Relaxed structures from a DFT study of SOCl2 adsorbed on hydroxylated monoclinic ZrO2(-111), with 4.5 bridging OH per nm²

They can include metastable forms and reference structures, such as a clean host or a free molecule. Learned potentials proposed many of the starting structures, and made any amorphous part.

A slab (Cl2H12O79SZr36), relaxed in r2SCAN+rVV10 with the first 45 atoms held:
130
Lattice="11.9703 0 0 -4.9808 11.1149 0 0 0 31" pbc="T T F"
H 0.136 2.003 5.001
H 6.455 5.707 5.001
H 0.808 9.414 5
H 7.439 2.711 5.131
H 1.79 6.416 5.131
H -3.862 10.115 5.135
O -0.314 2.757 5.399
O 6.005 6.461 5.4
O 0.357 10.167 5.4
O 7.946 3.331 5.665
O 2.297 7.037 5.664
O -3.355 10.739 5.665
O 10.665 0.424 6.316
O 5.014 4.129 6.315
O -0.636 7.834 6.316
O 4.149 0.677 6.63
O 8.146 0.699 6.563
Zr 9.684 2.355 6.648
O -1.501 4.382 6.631
O 2.496 4.404 6.561
Zr 4.033 6.059 6.648
O -3.155 8.109 6.562
O 4.819 8.087 6.63
Zr -1.617 9.764 6.647
Zr 3.741 2.632 7.046
Zr -1.91 6.337 7.046
Zr 4.411 10.042 7.046
Zr 6.226 0.108 7.101
Zr 0.575 3.813 7.1
Zr 6.894 7.518 7.101
O 1.75 2.014 7.175
O 8.07 5.719 7.178
O 2.42 9.424 7.178
Zr 0.501 0.4 7.405
Zr 6.821 4.106 7.405
Zr 1.17 7.811 7.405
O 5.89 2.14 7.743
O 0.24 5.845 7.743
O 6.559 9.55 7.743
O -0.659 2.231 8.026
O 5.661 5.936 8.027
O 0.011 9.641 8.027
O 8.57 3.07 8.241
O 2.919 6.775 8.241
O -2.731 10.48 8.24
O 3.799 3.001 8.986
O -1.846 6.729 8.991
O 4.463 10.427 8.984
O 6.678 0.199 9.316
O 1.035 3.881 9.324
O 7.357 7.606 9.319
O 0.252 0.313 9.546
O 6.567 4.025 9.544
O 0.905 7.728 9.543
Zr 5.568 2.037 9.841
Zr 6.211 9.442 9.841
Zr -0.102 5.74 9.879
O 4.245 0.467 10.04
O -1.406 4.167 10
O 4.912 7.876 10.012
Zr -0.277 2.329 10.172
Zr 6.043 6.054 10.167
Zr 0.399 9.745 10.163
Zr 8.625 3.564 10.252
Zr 2.962 7.261 10.251
Zr -2.667 10.96 10.27
O 9.739 1.734 10.409
O 4.093 5.428 10.404
O -1.553 9.146 10.452
Zr 8.431 0.161 10.588
Zr 2.775 3.864 10.573
Zr -2.836 7.543 10.597
O 1.804 1.837 10.915
O 8.101 5.596 10.892
O 2.443 9.291 10.869
O 7.305 2.001 11.107
O 1.663 5.696 11.081
O -4.008 9.399 11.09
O 4.555 2.901 11.434
O 5.194 10.311 11.438
O -1.118 6.572 11.479
O -0.209 2.832 12.171
O 6.097 6.526 12.192
O 0.436 10.251 12.195
O 8.98 3.682 12.38
O 3.328 7.355 12.374
O -2.318 11.007 12.56
O 8.069 0.046 12.694
O 2.439 3.762 12.667
O -3.127 7.504 12.723
Zr 7.826 5.502 13.028
Zr 2.187 9.162 13.021
Zr 1.509 1.789 13.05
O 0.891 7.578 13.13
O 0.218 0.182 13.242
Zr -3.731 9.47 13.215
Zr 7.806 2.116 13.3
O 6.598 3.905 13.297
Zr 2.083 5.785 13.296
Zr 4.581 3.324 13.361
Zr 5.187 10.684 13.412
Zr -1.021 6.887 13.544
O 9.822 1.553 13.684
O 0.137 5.142 13.659
O 4.177 5.248 13.745
O 6.39 8.867 13.664
Zr 4.494 0.046 13.771
O 5.848 1.542 13.791
Zr -1.354 3.549 13.762
Zr 4.922 7.254 13.775
O 3.332 1.818 14.089
O -2.362 5.44 14.132
O 3.953 9.149 14.107
O -1.725 8.973 14.296
O 0.344 2.579 14.737
O 6.693 6.32 14.747
O 1.088 9.965 14.684
O 8.693 3.104 15.026
O 2.938 6.815 14.977
H 0.119 1.899 15.386
H 7.188 6.836 15.392
H 0.841 9.349 15.392
O -3.562 9.874 15.414
H 8.262 3.845 15.468
H 2.387 7.394 15.518
S -2.102 9.477 15.799
O -1.303 10.746 15.825
Cl -0.137 7.161 16.014
H 7.112 10.417 16.04
Cl 5.888 10.951 16.266

A slab (Cl2H12O79SZr36), relaxed in r2SCAN+rVV10 with the first 45 atoms held:
130
Lattice="11.9703 0 0 -4.9808 11.1149 0 0 0 31" pbc="T T F"
H 0.136 2.003 5.001
H 6.455 5.707 5.001
H 0.808 9.414 5
H 7.439 2.711 5.131
H 1.79 6.416 5.131
H -3.862 10.115 5.135
O -0.314 2.757 5.399
O 6.005 6.461 5.4
O 0.357 10.167 5.4
O 7.946 3.331 5.665
O 2.297 7.037 5.664
O -3.355 10.739 5.665
O 10.665 0.424 6.316
O 5.014 4.129 6.315
O -0.636 7.834 6.316
O 4.149 0.677 6.63
O 8.146 0.699 6.563
Zr 9.684 2.355 6.648
O -1.501 4.382 6.631
O 2.496 4.404 6.561
Zr 4.033 6.059 6.648
O -3.155 8.109 6.562
O 4.819 8.087 6.63
Zr -1.617 9.764 6.647
Zr 3.741 2.632 7.046
Zr -1.91 6.337 7.046
Zr 4.411 10.042 7.046
Zr 6.226 0.108 7.101
Zr 0.575 3.813 7.1
Zr 6.894 7.518 7.101
O 1.75 2.014 7.175
O 8.07 5.719 7.178
O 2.42 9.424 7.178
Zr 0.501 0.4 7.405
Zr 6.821 4.106 7.405
Zr 1.17 7.811 7.405
O 5.89 2.14 7.743
O 0.24 5.845 7.743
O 6.559 9.55 7.743
O -0.659 2.231 8.026
O 5.661 5.936 8.027
O 0.011 9.641 8.027
O 8.57 3.07 8.241
O 2.919 6.775 8.241
O -2.731 10.48 8.24
O 3.794 3.017 8.977
O -1.852 6.708 8.986
O 4.471 10.431 8.994
O 6.692 0.191 9.319
O 1.022 3.903 9.31
O 7.352 7.588 9.328
O 0.235 0.318 9.541
O 6.57 4.016 9.547
O 0.918 7.733 9.545
Zr 5.553 2.025 9.831
Zr -0.087 5.743 9.841
Zr 6.216 9.448 9.88
O 4.247 0.466 10.009
O -1.409 4.171 10.044
O 4.917 7.869 10.014
Zr -0.274 2.333 10.161
Zr 6.042 6.034 10.177
Zr 0.394 9.758 10.171
Zr -2.685 10.97 10.249
Zr 8.629 3.547 10.275
Zr 2.974 7.267 10.258
O 4.087 5.435 10.409
O -1.555 9.136 10.407
O 9.747 1.735 10.452
Zr 8.465 0.134 10.608
Zr 2.767 3.87 10.568
Zr -2.875 7.572 10.572
O 1.773 1.883 10.863
O 8.117 5.545 10.912
O 2.455 9.296 10.904
O 7.292 1.983 11.095
O 1.651 5.707 11.102
O -3.985 9.408 11.08
O 4.516 2.897 11.411
O -1.096 6.607 11.433
O 5.203 10.285 11.479
O -0.226 2.842 12.191
O 6.09 6.503 12.195
O 0.451 10.232 12.195
O 3.339 7.366 12.39
O -2.315 11.072 12.374
O 8.982 3.597 12.559
O 8.177 0.097 12.741
O 2.424 3.757 12.673
O -3.21 7.47 12.659
Zr 1.521 1.758 13.023
Zr 7.83 5.488 13.049
Zr 2.18 9.202 13.036
O 0.226 0.175 13.125
Zr 7.571 2.062 13.248
O 6.533 3.876 13.221
Zr 2.159 5.815 13.311
O 0.95 7.608 13.293
Zr -3.568 9.494 13.29
Zr 4.522 3.269 13.351
Zr -1.067 7.031 13.36
Zr 5.303 10.598 13.547
O 5.71 1.464 13.666
O 6.459 8.856 13.652
O -1.473 8.956 13.744
Zr -1.16 3.744 13.762
O 0.199 5.246 13.791
O 4.169 5.23 13.751
Zr 4.974 7.241 13.791
Zr -0.726 10.962 13.777
O 3.291 1.763 14.117
O -2.32 5.527 14.09
O 3.969 9.134 14.129
O 9.634 1.594 14.277
O 0.419 2.559 14.687
O 6.706 6.29 14.709
O 1.047 10.029 14.748
O 3.029 6.823 15.032
O -2.709 10.53 14.97
H 0.166 1.928 15.381
O 7.737 2.404 15.431
H 1.536 10.556 15.389
H 2.595 7.567 15.463
H -3.262 11.102 15.518
H 7.112 6.35 15.586
S 9.181 2.07 15.784
O 9.949 3.387 15.806
Cl 6.191 10.839 16.011
H 9.198 4.937 16.612
Cl 8.702 5.941 17.277

A slab (Cl2H12O79SZr36), relaxed in r2SCAN+rVV10 with the first 45 atoms held:
130
Lattice="11.9703 0 0 -4.9808 11.1149 0 0 0 31" pbc="T T F"
H 0.136 2.003 5.001
H 6.455 5.707 5.001
H 0.808 9.414 5
H 7.439 2.711 5.131
H 1.79 6.416 5.131
H -3.862 10.115 5.135
O -0.314 2.757 5.399
O 6.005 6.461 5.4
O 0.357 10.167 5.4
O 7.946 3.331 5.665
O 2.297 7.037 5.664
O -3.355 10.739 5.665
O 10.665 0.424 6.316
O 5.014 4.129 6.315
O -0.636 7.834 6.316
O 4.149 0.677 6.63
O 8.146 0.699 6.563
Zr 9.684 2.355 6.648
O -1.501 4.382 6.631
O 2.496 4.404 6.561
Zr 4.033 6.059 6.648
O -3.155 8.109 6.562
O 4.819 8.087 6.63
Zr -1.617 9.764 6.647
Zr 3.741 2.632 7.046
Zr -1.91 6.337 7.046
Zr 4.411 10.042 7.046
Zr 6.226 0.108 7.101
Zr 0.575 3.813 7.1
Zr 6.894 7.518 7.101
O 1.75 2.014 7.175
O 8.07 5.719 7.178
O 2.42 9.424 7.178
Zr 0.501 0.4 7.405
Zr 6.821 4.106 7.405
Zr 1.17 7.811 7.405
O 5.89 2.14 7.743
O 0.24 5.845 7.743
O 6.559 9.55 7.743
O -0.659 2.231 8.026
O 5.661 5.936 8.027
O 0.011 9.641 8.027
O 8.57 3.07 8.241
O 2.919 6.775 8.241
O -2.731 10.48 8.24
O 3.801 3.021 8.991
O -1.848 6.736 8.973
O 4.463 10.42 8.996
O 6.689 0.195 9.326
O 1.038 3.893 9.309
O 7.345 7.613 9.31
O 0.244 0.321 9.547
O 6.557 4.012 9.543
O 0.913 7.729 9.545
Zr -0.085 5.733 9.838
Zr 5.559 2.032 9.854
Zr 6.22 9.448 9.856
O 4.244 0.469 10.003
O -1.403 4.164 9.994
O 4.914 7.872 10.031
Zr 6.045 6.038 10.146
Zr -0.28 2.342 10.168
Zr 0.388 9.752 10.17
Zr 8.625 3.551 10.251
Zr 2.966 7.253 10.277
Zr -2.682 10.975 10.258
O 9.745 1.721 10.418
O 4.103 5.432 10.438
O -1.556 9.144 10.426
Zr 8.432 0.153 10.607
Zr 2.775 3.868 10.589
Zr -2.88 7.576 10.561
O 8.107 5.58 10.84
O 1.784 1.886 10.89
O 2.447 9.277 10.898
O 7.307 1.985 11.12
O 1.651 5.694 11.083
O -3.998 9.415 11.103
O -1.147 6.564 11.409
O 4.54 2.888 11.461
O 5.206 10.294 11.47
O -0.207 2.852 12.189
O 6.132 6.529 12.175
O 0.444 10.283 12.192
O 9.003 3.672 12.377
O -2.31 11.087 12.393
O 3.346 7.351 12.45
O 8.091 0.031 12.728
O 2.474 3.787 12.709
O -3.199 7.462 12.664
Zr 1.526 1.796 13.029
Zr 7.893 5.467 12.991
Zr 2.16 9.176 13.02
O 0.879 7.609 13.101
O 6.578 3.888 13.208
O 0.264 0.193 13.27
Zr 7.752 2.091 13.32
Zr -1.081 6.978 13.338
Zr -3.529 9.507 13.312
Zr 4.593 3.31 13.402
Zr 2.079 5.807 13.359
Zr 5.269 10.693 13.428
O 9.844 1.547 13.734
Zr 5.088 7.225 13.747
Zr -1.347 3.561 13.772
O 0.142 5.211 13.8
O -1.469 8.941 13.783
O 6.513 8.899 13.79
Zr -0.688 10.976 13.783
O 5.832 1.519 13.887
O 4.161 5.301 13.945
O 3.325 1.788 14.113
O -2.33 5.473 14.115
O 3.967 9.116 14.142
O 6.809 6.211 14.692
O 0.388 2.588 14.761
O 1.045 9.969 14.765
O 8.64 3.143 15.008
O -2.651 10.566 15.019
O 2.371 6.75 15.199
H 0.894 3.181 15.327
H 1.545 10.614 15.277
H 1.866 0.187 15.435
H 8.187 3.885 15.423
H 7.227 6.705 15.402
H 1.619 7.28 15.487
O 5.014 7.712 16.078
S 3.993 8.725 16.354
Cl 5.048 10.646 16.388
Cl 3.847 8.563 18.453

A slab (Cl2H12O79SZr36), relaxed in r2SCAN+rVV10 with the first 45 atoms held:
130
Lattice="11.9703 0 0 -4.9808 11.1149 0 0 0 31" pbc="T T F"
H 0.136 2.003 5.001
H 6.455 5.707 5.001
H 0.808 9.414 5
H 7.439 2.711 5.131
H 1.79 6.416 5.131
H -3.862 10.115 5.135
O -0.314 2.757 5.399
O 6.005 6.461 5.4
O 0.357 10.167 5.4
O 7.946 3.331 5.665
O 2.297 7.037 5.664
O -3.355 10.739 5.665
O 10.665 0.424 6.316
O 5.014 4.129 6.315
O -0.636 7.834 6.316
O 4.149 0.677 6.63
O 8.146 0.699 6.563
Zr 9.684 2.355 6.648
O -1.501 4.382 6.631
O 2.496 4.404 6.561
Zr 4.033 6.059 6.648
O -3.155 8.109 6.562
O 4.819 8.087 6.63
Zr -1.617 9.764 6.647
Zr 3.741 2.632 7.046
Zr -1.91 6.337 7.046
Zr 4.411 10.042 7.046
Zr 6.226 0.108 7.101
Zr 0.575 3.813 7.1
Zr 6.894 7.518 7.101
O 1.75 2.014 7.175
O 8.07 5.719 7.178
O 2.42 9.424 7.178
Zr 0.501 0.4 7.405
Zr 6.821 4.106 7.405
Zr 1.17 7.811 7.405
O 5.89 2.14 7.743
O 0.24 5.845 7.743
O 6.559 9.55 7.743
O -0.659 2.231 8.026
O 5.661 5.936 8.027
O 0.011 9.641 8.027
O 8.57 3.07 8.241
O 2.919 6.775 8.241
O -2.731 10.48 8.24
O 3.797 3.011 8.988
O -1.851 6.719 8.985
O 4.465 10.427 8.991
O 6.691 0.198 9.323
O 1.035 3.898 9.315
O 7.351 7.604 9.318
O 0.241 0.319 9.544
O 6.561 4.016 9.547
O 0.913 7.727 9.547
Zr 5.565 2.029 9.846
Zr -0.087 5.735 9.841
Zr 6.222 9.445 9.853
O 4.247 0.465 10.005
O -1.404 4.168 10.012
O 4.913 7.871 10.013
Zr -0.283 2.339 10.169
Zr 6.036 6.043 10.167
Zr 0.389 9.754 10.171
Zr 8.619 3.555 10.261
Zr 2.968 7.26 10.263
Zr -2.681 10.969 10.258
O 9.744 1.728 10.427
O 4.09 5.428 10.416
O -1.555 9.138 10.42
Zr 8.435 0.155 10.602
Zr 2.774 3.862 10.583
Zr -2.877 7.573 10.575
O 1.772 1.877 10.888
O 8.099 5.579 10.879
O 2.446 9.287 10.893
O 7.304 1.994 11.126
O 1.649 5.694 11.11
O -3.993 9.409 11.097
O 4.534 2.876 11.441
O -1.109 6.588 11.434
O 5.206 10.286 11.452
O -0.227 2.842 12.203
O 6.093 6.525 12.192
O 0.446 10.258 12.197
O 9.002 3.663 12.396
O 3.341 7.351 12.391
O -2.298 11.079 12.39
O 8.112 0.059 12.715
O 2.439 3.75 12.692
O -3.204 7.466 12.673
Zr 1.525 1.772 13.023
Zr 7.843 5.492 13.017
Zr 2.194 9.191 13.027
O 0.262 0.178 13.202
O 6.584 3.885 13.242
Zr 7.749 2.095 13.342
Zr 2.119 5.787 13.325
O 0.94 7.585 13.253
Zr -3.545 9.498 13.309
Zr 4.593 3.259 13.377
Zr -1.05 6.988 13.366
Zr 5.275 10.65 13.424
Zr -1.343 3.599 13.762
O 4.187 5.216 13.791
Zr 4.968 7.239 13.782
O -1.463 8.938 13.786
O 6.511 8.876 13.803
Zr -0.684 10.953 13.789
O 5.837 1.503 13.868
O 9.824 1.533 13.865
O 0.185 5.194 13.858
O 3.317 1.763 14.123
O -2.323 5.502 14.103
O 3.989 9.145 14.102
O 0.351 2.544 14.792
O 6.716 6.265 14.76
O 1.056 9.972 14.755
O 8.656 3.223 15.018
O 2.996 6.831 15.03
O -2.683 10.543 15.016
H 7.22 6.885 15.298
H 1.591 10.565 15.297
H 1.824 0.15 15.445
H 0.871 3.131 15.351
H 8.203 3.969 15.428
H 2.55 7.583 15.437
O 5.822 10.949 15.781
S 10.249 1.088 16.288
Cl 8.232 0.604 16.792
Cl 11.007 1.152 18.251

A slab (Cl2H12O79SZr36), relaxed in r2SCAN+rVV10 with the first 45 atoms held:
130
Lattice="11.9703 0 0 -4.9808 11.1149 0 0 0 31" pbc="T T F"
H 0.136 2.003 5.001
H 6.455 5.707 5.001
H 0.808 9.414 5
H 7.439 2.711 5.131
H 1.79 6.416 5.131
H -3.862 10.115 5.135
O -0.314 2.757 5.399
O 6.005 6.461 5.4
O 0.357 10.167 5.4
O 7.946 3.331 5.665
O 2.297 7.037 5.664
O -3.355 10.739 5.665
O 10.665 0.424 6.316
O 5.014 4.129 6.315
O -0.636 7.834 6.316
O 4.149 0.677 6.63
O 8.146 0.699 6.563
Zr 9.684 2.355 6.648
O -1.501 4.382 6.631
O 2.496 4.404 6.561
Zr 4.033 6.059 6.648
O -3.155 8.109 6.562
O 4.819 8.087 6.63
Zr -1.617 9.764 6.647
Zr 3.741 2.632 7.046
Zr -1.91 6.337 7.046
Zr 4.411 10.042 7.046
Zr 6.226 0.108 7.101
Zr 0.575 3.813 7.1
Zr 6.894 7.518 7.101
O 1.75 2.014 7.175
O 8.07 5.719 7.178
O 2.42 9.424 7.178
Zr 0.501 0.4 7.405
Zr 6.821 4.106 7.405
Zr 1.17 7.811 7.405
O 5.89 2.14 7.743
O 0.24 5.845 7.743
O 6.559 9.55 7.743
O -0.659 2.231 8.026
O 5.661 5.936 8.027
O 0.011 9.641 8.027
O 8.57 3.07 8.241
O 2.919 6.775 8.241
O -2.731 10.48 8.24
O 3.782 3.005 8.979
O -1.86 6.703 8.999
O 4.475 10.444 8.981
O 6.686 0.193 9.309
O 1.022 3.895 9.311
O 7.357 7.588 9.332
O 0.242 0.312 9.543
O 6.577 4.027 9.541
O 0.913 7.728 9.546
Zr 5.555 2.033 9.833
Zr -0.1 5.743 9.854
Zr 6.228 9.436 9.863
O 4.25 0.47 10.035
O 4.916 7.873 10.012
O -1.398 4.167 10.061
Zr -0.253 2.319 10.153
Zr 6.035 6.032 10.173
Zr 0.39 9.75 10.154
Zr 8.629 3.55 10.281
Zr 2.968 7.266 10.253
Zr -2.688 10.967 10.267
O 4.07 5.446 10.393
O -1.565 9.131 10.401
O 9.77 1.732 10.463
Zr 8.444 0.155 10.578
Zr 2.757 3.864 10.585
Zr -2.876 7.571 10.602
O 1.783 1.864 10.909
O 8.117 5.552 10.938
O 2.451 9.31 10.892
O 7.308 1.999 11.084
O 1.635 5.701 11.109
O -3.996 9.398 11.114
O 4.56 2.986 11.38
O 5.174 10.271 11.431
O -1.103 6.617 11.477
O -0.171 2.876 12.182
O 6.078 6.471 12.187
O 0.417 10.164 12.176
O 3.298 7.362 12.377
O -2.306 11.051 12.382
O 8.977 3.594 12.512
O 8.194 0.11 12.72
O 2.428 3.746 12.686
O -3.203 7.479 12.72
Zr 2.158 9.192 13.029
O 0.165 0.195 13.096
Zr 1.582 1.713 13.14
Zr 7.826 5.499 13.079
Zr 7.632 2.054 13.321
Zr 4.585 3.311 13.322
Zr 2.135 5.805 13.314
O 0.919 7.614 13.335
O 5.736 1.439 13.401
O 6.611 3.876 13.446
Zr -1.092 7.043 13.422
Zr -3.598 9.505 13.364
Zr 5.252 10.621 13.415
O 6.402 8.889 13.611
Zr -1.148 3.69 13.659
O 4.166 5.257 13.734
Zr -0.668 10.996 13.727
O 0.181 5.25 13.797
Zr 4.942 7.251 13.772
O -1.517 8.985 13.909
O 3.429 1.854 14.107
O -2.325 5.458 14.138
O 3.943 9.143 14.088
O 9.781 1.726 14.168
O 0.411 2.62 14.743
O 6.668 6.337 14.727
O 1.069 10.103 14.724
O -2.845 11.05 14.727
O 3.015 6.833 15.027
H 9.6 1.577 15.112
H 1.586 10.739 15.249
H 7.148 6.916 15.345
H 2.571 7.578 15.447
H 0.357 2.075 15.54
O 5.663 10.672 15.743
H -3.014 11.11 15.672
Cl 7.48 1.706 15.873
Cl -3.889 8.697 16.164
S 6.549 10.544 16.91
O 0.501 0.533 17.015

A slab (Cl2H12O79SZr36), relaxed in r2SCAN+rVV10 with the first 45 atoms held:
130
Lattice="11.9703 0 0 -4.9808 11.1149 0 0 0 31" pbc="T T F"
H 0.136 2.003 5.001
H 6.455 5.707 5.001
H 0.808 9.414 5
H 7.439 2.711 5.131
H 1.79 6.416 5.131
H -3.862 10.115 5.135
O -0.314 2.757 5.399
O 6.005 6.461 5.4
O 0.357 10.167 5.4
O 7.946 3.331 5.665
O 2.297 7.037 5.664
O -3.355 10.739 5.665
O 10.665 0.424 6.316
O 5.014 4.129 6.315
O -0.636 7.834 6.316
O 4.149 0.677 6.63
O 8.146 0.699 6.563
Zr 9.684 2.355 6.648
O -1.501 4.382 6.631
O 2.496 4.404 6.561
Zr 4.033 6.059 6.648
O -3.155 8.109 6.562
O 4.819 8.087 6.63
Zr -1.617 9.764 6.647
Zr 3.741 2.632 7.046
Zr -1.91 6.337 7.046
Zr 4.411 10.042 7.046
Zr 6.226 0.108 7.101
Zr 0.575 3.813 7.1
Zr 6.894 7.518 7.101
O 1.75 2.014 7.175
O 8.07 5.719 7.178
O 2.42 9.424 7.178
Zr 0.501 0.4 7.405
Zr 6.821 4.106 7.405
Zr 1.17 7.811 7.405
O 5.89 2.14 7.743
O 0.24 5.845 7.743
O 6.559 9.55 7.743
O -0.659 2.231 8.026
O 5.661 5.936 8.027
O 0.011 9.641 8.027
O 8.57 3.07 8.241
O 2.919 6.775 8.241
O -2.731 10.48 8.24
O 3.795 3.018 8.99
O -1.853 6.717 8.988
O 4.469 10.425 8.985
O 6.681 0.195 9.318
O 1.04 3.903 9.323
O 7.354 7.603 9.316
O 0.244 0.317 9.546
O 6.561 4.024 9.544
O 0.911 7.722 9.547
Zr -0.085 5.734 9.846
Zr 6.232 9.44 9.842
Zr 5.553 2.036 9.853
O 4.244 0.462 10.012
O -1.403 4.17 10.005
O 4.916 7.874 10.011
Zr -0.28 2.345 10.17
Zr 6.037 6.044 10.17
Zr 0.386 9.749 10.167
Zr 8.62 3.56 10.259
Zr 2.968 7.26 10.261
Zr -2.682 10.966 10.262
O 9.746 1.729 10.421
O 4.094 5.433 10.428
O -1.56 9.133 10.416
Zr 8.424 0.164 10.575
Zr 2.784 3.861 10.602
Zr -2.877 7.568 10.583
O 1.777 1.878 10.893
O 8.092 5.583 10.888
O 2.449 9.284 10.879
O 7.307 2 11.097
O 1.653 5.699 11.126
O -4.001 9.4 11.109
O -1.117 6.581 11.44
O 5.21 10.293 11.433
O 4.536 2.876 11.451
O -0.223 2.851 12.196
O 6.093 6.549 12.203
O 0.443 10.232 12.192
O 9.002 3.67 12.39
O 3.352 7.37 12.395
O -2.309 11.057 12.39
O 8.097 0.058 12.673
O 2.463 3.765 12.715
O -3.211 7.456 12.692
Zr 1.525 1.782 13.027
Zr 7.845 5.478 13.023
Zr 2.193 9.198 13.016
O 6.582 3.885 13.2
O 0.934 7.591 13.241
O 0.271 0.177 13.251
Zr 7.756 2.089 13.309
Zr 2.099 5.802 13.342
Zr -3.531 9.494 13.324
Zr 4.606 3.241 13.424
Zr -1.057 6.965 13.377
Zr 5.27 10.695 13.365
O 5.842 1.468 13.804
O 9.838 1.53 13.787
Zr -1.352 3.544 13.788
Zr 4.977 7.307 13.761
O -1.463 8.922 13.791
Zr -0.682 10.945 13.781
O 0.188 5.209 13.867
O 4.175 5.239 13.866
O 6.505 8.902 13.858
O 3.32 1.735 14.101
O -2.333 5.469 14.123
O 3.997 9.209 14.102
O 0.387 2.562 14.754
O 6.671 6.251 14.792
O 1.066 9.972 14.759
O 8.615 3.135 15.016
O 3.006 6.933 15.017
O -2.656 10.536 15.029
H 0.922 3.156 15.293
H 1.569 10.591 15.298
H 1.878 0.172 15.437
H 8.14 3.854 15.448
H 7.191 6.84 15.351
H 2.554 7.679 15.426
O 5.149 3.546 15.781
S 4.592 4.801 16.282
Cl 2.567 4.318 16.763
Cl 5.327 4.862 18.254

A slab (H12O78Zr36), relaxed in r2SCAN+rVV10 with the first 45 atoms held:
126
Lattice="11.9703 0 0 -4.9808 11.1149 0 0 0 27" pbc="T T F"
H 0.136 2.003 5.001
H 6.455 5.707 5.001
H 0.808 9.414 5
H 7.439 2.711 5.131
H 1.79 6.416 5.131
H -3.862 10.115 5.135
O -0.314 2.757 5.399
O 6.005 6.461 5.4
O 0.357 10.167 5.4
O 7.946 3.331 5.665
O 2.297 7.037 5.664
O -3.355 10.739 5.665
O 10.665 0.424 6.316
O 5.014 4.129 6.315
O -0.636 7.834 6.316
O 4.149 0.677 6.63
O 8.146 0.699 6.563
Zr 9.684 2.355 6.648
O -1.501 4.382 6.631
O 2.496 4.404 6.561
Zr 4.033 6.059 6.648
O -3.155 8.109 6.562
O 4.819 8.087 6.63
Zr -1.617 9.764 6.647
Zr 3.741 2.632 7.046
Zr -1.91 6.337 7.046
Zr 4.411 10.042 7.046
Zr 6.226 0.108 7.101
Zr 0.575 3.813 7.1
Zr 6.894 7.518 7.101
O 1.75 2.014 7.175
O 8.07 5.719 7.178
O 2.42 9.424 7.178
Zr 0.501 0.4 7.405
Zr 6.821 4.106 7.405
Zr 1.17 7.811 7.405
O 5.89 2.14 7.743
O 0.24 5.845 7.743
O 6.559 9.55 7.743
O -0.659 2.231 8.026
O 5.661 5.936 8.027
O 0.011 9.641 8.027
O 8.57 3.07 8.241
O 2.919 6.775 8.241
O -2.731 10.48 8.24
O 3.789 2.998 8.998
O -1.848 6.724 8.991
O 4.458 10.421 8.98
O 6.678 0.198 9.306
O 1.039 3.893 9.334
O 7.348 7.588 9.304
O 0.246 0.323 9.54
O 6.562 4.019 9.547
O 0.914 7.718 9.541
Zr 5.553 2.028 9.849
Zr 6.232 9.437 9.839
Zr -0.092 5.737 9.858
O 4.24 0.462 10.043
O -1.4 4.178 10.03
O 4.92 7.872 10.047
Zr 0.401 9.738 10.124
Zr -0.278 2.336 10.177
Zr 6.042 6.035 10.169
Zr 8.618 3.562 10.261
Zr 2.973 7.247 10.26
Zr -2.694 10.948 10.285
O 9.736 1.743 10.401
O 4.08 5.418 10.404
O -1.543 9.142 10.44
Zr 8.427 0.173 10.575
Zr 2.772 3.85 10.612
Zr -2.879 7.58 10.582
O 1.778 1.844 10.928
O 8.112 5.589 10.889
O 2.462 9.275 10.868
O 7.302 2 11.111
O 1.649 5.694 11.135
O -4.01 9.394 11.06
O 5.233 10.373 11.407
O 4.546 2.888 11.461
O -1.087 6.632 11.456
O 0.505 10.274 12.129
O -0.229 2.801 12.203
O 6.077 6.44 12.19
O 8.981 3.664 12.4
O 3.318 7.36 12.403
O -2.385 11.016 12.492
O 8.1 0.038 12.675
O 2.43 3.723 12.721
O -3.174 7.478 12.689
Zr 7.827 5.481 13.036
Zr 2.232 9.185 13.02
Zr 1.503 1.76 13.079
Zr 7.798 2.09 13.34
Zr 2.101 5.776 13.35
Zr 4.589 3.24 13.407
O 6.595 3.874 13.356
Zr -1.072 7.012 13.401
O 0.933 7.61 13.352
Zr -3.595 9.416 13.444
Zr 5.243 10.653 13.358
O 0.275 0.144 13.534
O 6.359 8.826 13.557
Zr -0.555 10.977 13.644
O 5.854 1.471 13.774
O 9.834 1.516 13.784
Zr -1.349 3.577 13.784
O 0.152 5.215 13.79
O 4.178 5.193 13.78
Zr 4.963 7.236 13.772
O -1.459 9.045 13.956
O 3.328 1.682 14.138
O -2.332 5.504 14.111
O 3.966 9.18 14.147
O 1.053 9.998 14.734
O 0.356 2.628 14.778
O 6.746 6.364 14.754
O 8.719 3.161 15.04
O 3.044 6.824 15.041
H 7.298 7.029 15.194
H 0.678 9.238 15.192
H 0.123 1.896 15.359
H 8.277 3.913 15.45
H 2.646 7.593 15.461
O -3.65 9.181 15.451
H 7.487 9.331 15.904
